Relaxed structures from a DFT study of the aqueous cleavage of the Si-N bond of SiF3-NH2 (a cluster model of silicon nitride) by acid hydrolysis with H3O⁺; 3 further explicit waters

They can include metastable forms and fragments. Learned potentials proposed many of the starting structures.

The reactants' complex (3 F, 11 H, 1 N, 4 O and 1 Si atoms, charge +1, singlet), relaxed in B3LYP-D4 in a continuum of water:
20
pbc="F F F"
F 0.675 1.166 1.161
Si -0.69 1.941 0.906
F -1.541 1.792 2.243
F -0.278 3.482 0.845
N -1.445 1.574 -0.549
O 2.848 -1.659 0.47
O 0.537 -1.669 -0.669
O -1.246 -0.923 1.081
O 0.491 0.306 -2.283
H -2.039 0.746 -0.6
H -1.871 2.351 -1.058
H 1.446 -1.675 -0.2
H 3.105 -2.528 0.822
H 2.869 -1.062 1.236
H 0.542 -0.905 -1.366
H -0.167 -1.429 0.023
H -2.139 -1.27 0.921
H -1.023 -1.209 1.982
H -0.173 0.868 -1.816
H 0.1 0.103 -3.148

The products' complex (3 F, 11 H, 1 N, 4 O and 1 Si atoms, charge +1, singlet), relaxed in B3LYP-D4 in a continuum of water:
20
pbc="F F F"
F -1.717 0.687 2.953
Si -1.618 0.587 1.258
F -1.518 0.439 -0.419
F -3.203 0.979 1.141
N 1.1 1.773 -1.109
O 1.646 -1.062 -1.521
O -1.204 -1.049 1.374
O -0.476 1.805 1.194
O -0.258 -2.429 -0.468
H 0.545 2.132 -1.894
H 1.321 0.771 -1.277
H 1.97 2.311 -1.041
H 2.514 -1.294 -1.148
H 1.722 -1.243 -2.473
H -1.122 -1.412 2.269
H 0.092 -3.263 -0.106
H 0.547 1.863 -0.223
H -0.202 2.173 2.047
H 0.524 -1.91 -0.887
H -0.663 -1.858 0.328

An intermediate (3 F, 11 H, 1 N, 4 O and 1 Si atoms, charge +1, singlet), relaxed in B3LYP-D4 in a continuum of water:
20
pbc="F F F"
F 1.305 -0.204 -0.587
Si 0.559 1.186 -0.074
F -0.396 2.445 0.453
F 1.978 2.013 0.171
N 0.483 1.85 -1.861
O -1.053 0.277 -0.407
O -1.093 -2.333 -0.334
O 0.259 -1.939 2.038
O 0.594 0.522 1.628
H 1.289 1.541 -2.416
H 0.488 2.875 -1.883
H -0.355 1.548 -2.369
H -1.085 -0.735 -0.41
H -1.858 0.618 0.017
H -1.976 -2.74 -0.314
H -0.625 -2.764 -1.069
H 1.099 -2.424 2.08
H -0.194 -2.255 1.221
H 0.477 -0.502 1.811
H 0.104 1.02 2.305

An intermediate (3 F, 11 H, 1 N, 4 O and 1 Si atoms, charge +1, singlet), relaxed in B3LYP-D4 in a continuum of water:
20
pbc="F F F"
F 0.729 -3.259 0.476
Si 1.377 -1.914 -0.174
F 1.738 -1.96 -1.76
F 2.919 -2.388 0.248
N -0.406 -1.405 -0.687
O -1.871 1.769 2.061
O 0.157 1.743 0.502
O -0.616 1.353 -1.933
O 1.471 -0.5 0.701
H -0.84 -2.123 -1.277
H -1.027 -1.285 0.121
H -0.652 1.741 1.139
H -2.115 0.881 2.372
H -1.707 2.282 2.87
H -0.184 1.694 -0.456
H 0.675 0.886 0.644
H -1.497 1.673 -2.189
H -0.01 1.69 -2.613
H -0.447 -0.522 -1.221
H 2.306 -0.361 1.177

An intermediate (3 F, 11 H, 1 N, 4 O and 1 Si atoms, charge +1, singlet), relaxed in B3LYP-D4 in a continuum of water:
20
pbc="F F F"
F -1.029 0.956 -1.276
Si 0.219 1.821 -0.706
F 0.932 1.96 -2.194
F -0.074 3.408 -0.573
N 1.538 0.984 0.028
O -1.279 -0.772 1.776
O -0.646 1.709 1.035
O 0.167 -2.472 -1.951
O 0.81 -1.562 0.352
H 2.414 1.002 -0.497
H 1.728 1.18 1.012
H -1.256 -0.943 2.733
H -0.014 -1.428 0.912
H -2.159 -1.061 1.48
H -1.391 2.316 1.184
H -0.935 0.802 1.355
H -0.558 -1.957 -2.343
H -0.148 -3.391 -1.95
H 1.157 -0.599 0.177
H 0.523 -1.953 -0.556

An intermediate (3 F, 11 H, 1 N, 4 O and 1 Si atoms, charge +1, singlet), relaxed in B3LYP-D4 in a continuum of water:
20
pbc="F F F"
F 0.134 1.211 -1.068
Si -0.789 0.762 0.184
F -0.94 1.618 1.545
F -1.69 -0.567 0.013
N -2.208 1.791 -0.565
O 1.55 -0.642 -2.968
O 0.466 -1.022 3.268
O 0.571 -0.109 0.876
O 1.875 -1.725 -0.519
H -2.453 1.482 -1.514
H -3.069 1.731 -0.008
H 2.366 -0.397 -3.432
H -1.977 2.789 -0.636
H 1.147 0.203 -2.708
H 0.463 -0.318 3.937
H -0.342 -1.533 3.438
H 0.508 -0.461 1.837
H 1.111 -0.803 0.291
H 1.805 -1.403 -1.459
H 1.472 -2.608 -0.51
